Relaxed structures: Nb6IrNi

In Nb6IrNi, one Ir atom in 4 was replaced by Ag or Au. All runs used one cell of 32 atoms, in which the atoms and the lattice relaxed.

Nb6IrNi (Pm-3), relaxed in PBEsol (VASP):
{"group": "Pm-3", "cell": {"a": 5.07}, "sites": [["Ir", "1b", 0.5, 0.5, 0.5], ["Nb", "6g", 0, 0.2499, 0.5], ["Ni", "1a", 0, 0, 0]]}

Ag substituting for Ir in Nb6IrNi (Pm-3), 1 in 4, relaxed in r2SCAN (VASP):
{"group": "Im-3", "cell": {"a": 10.24}, "sites": [["Ag", "2a", 0, 0, 0], ["Ir", "6b", 0, 0, 0.5], ["Nb", "24g", 0, 0.2504, 0.3748], ["Nb", "24g", 0, 0.2538, 0.1261], ["Ni", "8c", 0.25, 0.25, 0.25]]}

Ag substituting for Ir in Nb6IrNi (Pm-3), 1 in 4, relaxed in PBEsol (VASP):
{"group": "Im-3", "cell": {"a": 10.159}, "sites": [["Ag", "2a", 0, 0, 0], ["Ir", "6b", 0, 0, 0.5], ["Nb", "24g", 0, 0.2502, 0.3748], ["Nb", "24g", 0, 0.2536, 0.1261], ["Ni", "8c", 0.25, 0.25, 0.25]]}

Au substituting for Ir in Nb6IrNi (Pm-3), 1 in 4, relaxed in r2SCAN (VASP):
{"group": "Im-3", "cell": {"a": 10.238}, "sites": [["Au", "2a", 0, 0, 0], ["Ir", "6b", 0, 0, 0.5], ["Nb", "24g", 0, 0.25, 0.3747], ["Nb", "24g", 0, 0.2535, 0.126], ["Ni", "8c", 0.25, 0.25, 0.25]]}

Au substituting for Ir in Nb6IrNi (Pm-3), 1 in 4, relaxed in PBEsol (VASP):
{"group": "Im-3", "cell": {"a": 10.158}, "sites": [["Au", "2a", 0, 0, 0], ["Ir", "6b", 0, 0, 0.5], ["Nb", "24g", 0, 0.2499, 0.3748], ["Nb", "24g", 0, 0.2534, 0.1259], ["Ni", "8c", 0.25, 0.25, 0.25]]}
